Relaxed surfaces of Ga2GeTe (I-42d)

Miller indices refer to the conventional cell with roughly a = 5.9 Å, c = 11.9 Å. A slab's termination, or an adsorbate's site, needn't be the most stable one. Unless it was free, the lattice is the bulk crystal's, which may come from another functional.

A (110) slab (12 Ga, 6 Ge and 6 Te atoms), relaxed in PBEsol:
24
Lattice="7.2863 0 0 -2.4433 6.8644 0 0 0 25.1227" pbc="T T F"
Ge -1.139 3.216 6.84
Te 3.667 0.064 7.245
Ga -0.98 5.497 7.72
Ga 3.985 2.705 7.902
Ga 0.007 2.8 9.032
Te 7.211 0.064 9.402
Ge 2.315 3.518 9.461
Ga 2.222 5.957 9.565
Ga 3.418 2.497 11.403
Te 5.984 3.475 11.419
Ge 3.573 0.063 11.515
Ga -1.187 6.189 11.699
Ga 2.456 6.189 13.424
Ge 7.217 0.063 13.608
Ga -0.225 2.497 13.72
Te 2.341 3.475 13.704
Ga -1.421 5.957 15.557
Te 3.568 0.064 15.721
Ge 5.958 3.518 15.662
Ga 3.65 2.8 16.091
Ga 0.342 2.705 17.221
Ga 2.663 5.497 17.403
Te 0.024 0.064 17.878
Ge 2.504 3.216 18.283

A (102) slab (20 Ga, 10 Ge and 10 Te atoms), relaxed in PBEsol:
40
Lattice="5.9403 0 0 0 16.8206 0 0 0 23.0323" pbc="T T F"
Ge 3.261 6.374 6.901
Ge 3.125 10.609 6.857
Te 2.993 2.101 7.231
Te 2.933 14.702 7.21
Ga 2.106 8.495 7.604
Ga 1.909 4.539 7.744
Ga 1.696 12.314 7.864
Ga 1.596 16.805 7.994
Ga 4.265 10.684 9.064
Ga 4.021 6.375 9.283
Te 5.846 8.434 9.298
Ge 5.784 12.577 9.4
Ga 4.547 14.673 9.388
Te 5.808 4.221 9.461
Ga 4.313 1.961 9.619
Ge 5.722 16.802 9.553
Ga 1.355 0.162 11.444
Ge 2.869 6.331 11.448
Ga 1.657 4.21 11.516
Te 2.858 10.529 11.482
Ga 1.083 12.62 11.516
Ge 2.869 2.089 11.584
Ga 1.355 8.258 11.588
Te 2.858 14.712 11.55
Ga 4.313 6.459 13.413
Ge 5.722 8.439 13.48
Te 5.808 4.199 13.571
Ga 4.547 10.568 13.645
Ge 5.784 12.664 13.633
Ga 4.021 2.045 13.749
Te 5.846 16.806 13.735
Ga 4.265 14.557 13.968
Ga 1.596 8.435 15.038
Ga 1.696 12.927 15.168
Ga 1.909 3.88 15.288
Ga 2.106 16.746 15.428
Te 2.993 6.318 15.801
Te 2.933 10.539 15.822
Ge 3.261 2.046 16.132
Ge 3.125 14.631 16.175

A (101) slab (12 Ga, 6 Ge and 6 Te atoms), relaxed in PBEsol with the first 10 atoms held:
24
Lattice="5.9403 0 0 -2.9702 6.6534 0 0 0 29.3134" pbc="T T F"
Te 0 1.338 11.552
Ga 1.485 5.882 12.446
Ge 2.97 4.002 12.881
Ga 1.741 2.007 13.546
Ge 2.97 0.012 14.21
Ga -1.485 4.785 14.646
Te 0 2.676 15.539
Ga 4.2 0.681 16.203
Te 2.97 5.339 16.868
Ga 1.485 3.23 17.761
Ge 0.384 0.02 7.077
Ga 4.573 1.483 7.789
Ga 2.113 5.035 8.428
Ge 2.854 2.733 8.906
Ga 1.372 0.781 9.283
Te 0.022 5.361 10.141
Ga 4.205 3.323 10.898
Ge 3.015 1.379 18.208
Ga -1.257 6.086 18.93
Ge -0.107 3.997 19.466
Ga 4.462 2.043 20.079
Ga 1.787 4.443 20.9
Te 0.126 0.09 21.002
Te 3.055 2.665 22.205

A (211) slab (16 Ga, 8 Ge and 8 Te atoms), relaxed in PBEsol with the first 13 atoms held:
32
Lattice="7.2863 0 0 0.0218 11.1204 0 0 0 24.0841" pbc="T T F"
Ga 0.121 6.945 10.159
Te 1.222 2.385 10.371
Ga 5.977 3.248 10.918
Te 0.022 9.534 11.019
Ga 4.777 10.533 11.232
Ge 6.086 5.563 11.667
Ga 3.764 6.289 11.768
Ge 4.865 1.591 12.316
Ga 2.542 2.181 12.751
Te 3.665 8.741 12.964
Ga 1.134 9.604 13.511
Te 2.443 4.769 13.612
Ga 7.198 5.769 13.825
Ge 7.157 10.401 6.939
Te 6.36 7.84 7.712
Ga 5.239 0.439 8.004
Te 5.14 3.129 8.267
Ga 3.933 8.141 8.648
Ga 1.095 11.023 9.047
Ge 3.461 10.436 9.134
Ga 2.902 4.09 9.215
Ge 2.494 6.436 9.642
Ge 1.243 0.824 14.361
Ga 6.188 1.559 14.396
Ge 7.149 7.997 14.906
Ga 4.742 8.437 15.541
Te 6.311 3.955 15.612
Ga 2.982 1.859 15.861
Ga 3.697 4.457 16.062
Te 4.934 0.039 16.307
Ga 1.709 7.365 16.325
Ge 3.8 6.736 17.31
